Relaxed structures: P-3m1 HfS2(0001) on P-3m1 ZrS2(0001)

1 cell of HfS2(0001) on 1 of ZrS2(0001), with [1-210] along [11-20]; the film is strained by +1.3% and +1.3% in the plane and −0.7% along its normal. The learned potential PET-MAD placed the film on the substrate, for up to three pairs of terminations. DFT then relaxed up to 6 Å on each side of the interface, with the rest of the substrate held and the rest of the film rigid, and the same atoms of each slab alone.

The interface (4 Hf, 16 S and 4 Zr atoms), relaxed in r2SCAN+rVV10:
24
Lattice="3.6779 0 0 -1.8389 3.1851 0 0 0 57.6" pbc="T T F"
S 1.838 1.054 6.995
Zr 1.835 3.173 8.433
S 0 2.119 9.867
S 1.839 1.062 12.789
Zr 0 0 14.23
S 0 2.123 15.67
S 1.839 1.062 18.645
Zr 0 0 20.086
S 0 2.123 21.527
S 1.82 1.066 24.452
Zr 3.658 0 25.887
S -0.019 2.13 27.324
S 1.803 1.065 30.282
Hf 3.64 0.002 31.693
S -0.038 2.13 33.105
S 1.784 1.068 36.098
Hf 3.623 0.006 37.512
S -0.055 2.13 38.926
S 1.784 1.068 41.942
Hf 3.623 0.006 43.356
S -0.055 2.13 44.77
S 1.788 1.061 47.78
Hf 1.792 3.18 49.193
S -0.049 2.125 50.605

The strained slab of P-3m1 HfS2(0001) alone (4 Hf and 8 S atoms), relaxed in r2SCAN+rVV10:
12
Lattice="3.6779 0 0 -1.8389 3.1851 0 0 0 33.6" pbc="T T F"
S 1.781 1.057 6.634
Hf 1.783 3.179 8.047
S -0.056 2.12 9.457
S 1.784 1.068 12.459
Hf 3.623 0.006 13.873
S -0.055 2.13 15.287
S 1.784 1.068 18.303
Hf 3.623 0.006 19.717
S -0.055 2.13 21.131
S 1.788 1.061 24.141
Hf 1.792 3.18 25.553
S -0.049 2.125 26.966
